Relaxed surfaces of PbAu2Al3 (P-3m1)

Miller indices refer to the conventional cell with roughly a = 4.3 Å, c = 15.8 Å. A slab's termination, or an adsorbate's site, needn't be the most stable one. Unless it was free, the lattice is the bulk crystal's, which may come from another functional.

A (10-13) slab (18 Al, 12 Au and 6 Pb atoms), relaxed in RPBE with the first 16 atoms held:
36
Lattice="4.3276 0 0 2.1638 19.887 0 0 0 24.5653" pbc="T T F"
Pb 2.164 13.12 10.487
Au 4.328 11.035 10.572
Au 2.164 18.145 10.902
Pb 4.328 16.06 10.987
Al 2.164 9.701 11.173
Al 4.328 3.205 11.264
Au 2.164 1.787 11.806
Al 2.164 6.789 12.206
Al 4.328 0.384 12.359
Au 4.328 5.387 12.759
Al 2.164 3.969 13.302
Al 2.164 17.36 13.393
Pb 4.328 11.001 13.578
Au 2.164 8.916 13.663
Au 4.328 16.026 13.993
Pb 2.164 13.941 14.079
Al 4.329 1.561 7.615
Au 2.166 0.289 7.864
Pb 2.167 18.167 7.855
Al 2.164 5.305 8.273
Au 4.328 3.902 8.696
Al 2.163 2.535 9.265
Al 4.328 8.818 9.356
Au 2.165 7.488 9.661
Al 4.329 6.053 10.177
Al 4.328 19.443 10.349
Al 4.327 7.618 14.216
Al 2.163 1.121 14.389
Au 2.162 19.572 14.904
Al 4.327 18.243 15.209
Al 4.328 4.639 15.301
Au 2.164 3.272 15.869
Al 4.327 1.869 16.292
Au 4.325 6.884 16.701
Pb 2.161 8.894 16.71
Al 2.162 5.613 16.95

A (10-13) slab (18 Al, 12 Au and 6 Pb atoms), relaxed in RPBE with the first 18 atoms held:
36
Lattice="4.3276 0 0 2.1638 19.887 0 0 0 24.5653" pbc="T T F"
Al 4.329 1.561 6.365
Au 2.166 0.289 6.614
Pb 2.167 18.167 6.605
Al 2.164 5.305 7.023
Au 4.328 3.902 7.446
Al 2.163 2.535 8.015
Al 4.328 8.818 8.106
Au 2.165 7.488 8.411
Al 4.329 6.053 8.927
Al 4.328 19.443 9.099
Pb 2.164 13.12 9.237
Au 4.328 11.035 9.322
Pb 4.328 16.06 9.737
Au 2.164 18.145 9.652
Al 2.164 9.701 9.923
Al 4.328 3.205 10.014
Au 2.164 1.787 10.556
Al 2.164 6.789 10.956
Al 4.325 0.385 11.164
Au 4.326 5.405 11.535
Al 2.161 3.962 12.061
Al 2.157 17.422 12.198
Pb 4.314 11.183 12.296
Pb 2.151 14.099 12.317
Au 2.152 8.994 12.399
Au 4.319 16.085 12.74
Al 4.316 7.68 12.937
Al 2.157 1.151 13.166
Au 2.156 19.612 13.713
Al 4.319 18.287 14.015
Al 4.319 4.675 14.067
Au 2.155 3.311 14.639
Al 4.319 1.915 15.079
Au 4.315 6.946 15.424
Pb 2.149 8.955 15.44
Al 2.152 5.675 15.677

A (10-13) slab with O added as an adsorbate (36 Al, 24 Au, 1 O and 12 Pb atoms), relaxed in RPBE with the first 36 atoms held:
73
Lattice="8.6552 0 0 2.1638 19.887 0 0 0 24.5653" pbc="T T F"
Al 4.329 1.561 6.365
Al 8.657 1.561 6.365
Au 2.166 0.289 6.614
Au 6.494 0.289 6.614
Pb 2.167 18.167 6.605
Pb 6.494 18.167 6.605
Al 2.164 5.305 7.023
Al 6.492 5.305 7.023
Au 4.328 3.902 7.446
Au 8.655 3.902 7.446
Al 2.163 2.535 8.015
Al 6.491 2.535 8.015
Al 4.328 8.818 8.106
Al 8.656 8.818 8.106
Au 2.165 7.488 8.411
Au 6.493 7.488 8.411
Al 4.329 6.053 8.927
Al 8.656 6.053 8.927
Al 4.328 19.443 9.099
Al 8.656 19.443 9.099
Pb 2.164 13.12 9.237
Pb 6.491 13.12 9.237
Au 4.328 11.035 9.322
Au 8.655 11.035 9.322
Pb 4.328 16.06 9.737
Pb 8.655 16.06 9.737
Au 2.164 18.145 9.652
Au 6.491 18.145 9.652
Al 2.164 9.701 9.923
Al 6.491 9.701 9.923
Al 4.328 3.205 10.014
Al 8.655 3.205 10.014
Au 2.164 1.787 10.556
Au 6.491 1.787 10.556
Al 2.164 6.789 10.956
Al 6.491 6.789 10.956
Al 4.353 0.408 11.089
Al 8.651 0.383 11.241
Au 4.331 5.393 11.578
Au 8.625 5.394 11.58
Al 2.131 3.996 11.946
Al 6.467 3.949 12.036
Al 6.544 17.37 12.171
Al 2.214 17.467 12.227
Pb 4.252 11.208 12.306
Pb 8.623 11.189 12.316
Pb 2.191 14.088 12.326
Au 2.12 9.002 12.394
Au 6.447 9.013 12.396
Pb 6.54 14.106 12.351
Au 4.349 16.095 12.747
Au 8.73 16.108 12.749
Al 4.294 7.704 12.917
Al 8.616 7.686 12.91
Al 2.24 1.16 13.027
Al 6.553 1.178 13.239
Au 6.551 19.596 13.581
Au 2.248 19.66 13.888
Al 4.406 18.281 14.047
Al 8.713 18.321 14.007
Al 8.346 4.584 14.126
Al 4.052 4.694 14.098
Au 1.897 3.33 14.47
Au 6.127 3.314 14.623
Al 4.101 1.773 15.23
Au 4.006 6.992 15.403
Au 8.337 6.979 15.379
Pb 1.847 8.994 15.432
Al 1.838 5.725 15.524
Pb 6.19 8.994 15.45
Al 6.182 5.747 15.602
Al 1.483 1.013 15.747
O 3.056 1.161 16.529

A (10-13) slab (36 Al, 24 Au and 12 Pb atoms), relaxed in RPBE with the first 36 atoms held:
72
Lattice="8.6552 0 0 2.1638 19.887 0 0 0 24.5653" pbc="T T F"
Al 4.329 1.561 6.365
Al 8.657 1.561 6.365
Au 2.166 0.289 6.614
Au 6.494 0.289 6.614
Pb 2.167 18.167 6.605
Pb 6.494 18.167 6.605
Al 2.164 5.305 7.023
Al 6.492 5.305 7.023
Au 4.328 3.902 7.446
Au 8.655 3.902 7.446
Al 2.163 2.535 8.015
Al 6.491 2.535 8.015
Al 4.328 8.818 8.106
Al 8.656 8.818 8.106
Au 2.165 7.488 8.411
Au 6.493 7.488 8.411
Al 4.329 6.053 8.927
Al 8.656 6.053 8.927
Al 4.328 19.443 9.099
Al 8.656 19.443 9.099
Pb 2.164 13.12 9.237
Pb 6.491 13.12 9.237
Au 4.328 11.035 9.322
Au 8.655 11.035 9.322
Pb 4.328 16.06 9.737
Pb 8.655 16.06 9.737
Au 2.164 18.145 9.652
Au 6.491 18.145 9.652
Al 2.164 9.701 9.923
Al 6.491 9.701 9.923
Al 4.328 3.205 10.014
Al 8.655 3.205 10.014
Au 2.164 1.787 10.556
Au 6.491 1.787 10.556
Al 2.164 6.789 10.956
Al 6.491 6.789 10.956
Al 4.349 0.393 11.157
Al 8.651 0.397 11.172
Au 4.316 5.389 11.587
Au 8.65 5.392 11.567
Al 6.488 3.968 12.016
Al 2.128 3.95 12.073
Al 6.5 17.424 12.191
Al 2.211 17.455 12.212
Pb 4.284 11.188 12.31
Pb 8.63 11.191 12.305
Pb 2.178 14.117 12.313
Pb 6.499 14.141 12.33
Au 2.134 9.002 12.397
Au 6.472 9 12.398
Au 8.693 16.125 12.732
Au 4.338 16.122 12.801
Al 4.305 7.701 12.931
Al 8.636 7.666 12.93
Al 2.184 1.154 13.017
Al 6.534 1.184 13.199
Au 6.504 19.602 13.697
Au 2.212 19.67 13.758
Al 8.696 18.329 13.987
Al 8.558 4.547 14.093
Al 4.176 4.67 14.105
Al 4.354 18.262 14.19
Au 6.325 3.349 14.579
Au 2.065 3.22 14.656
Al 4.275 1.861 15.141
Au 8.537 6.915 15.401
Au 4.155 6.951 15.416
Pb 2.009 8.958 15.434
Pb 6.369 8.933 15.454
Al 6.351 5.732 15.599
Al 1.839 0.676 15.711
Al 2.014 5.638 15.651
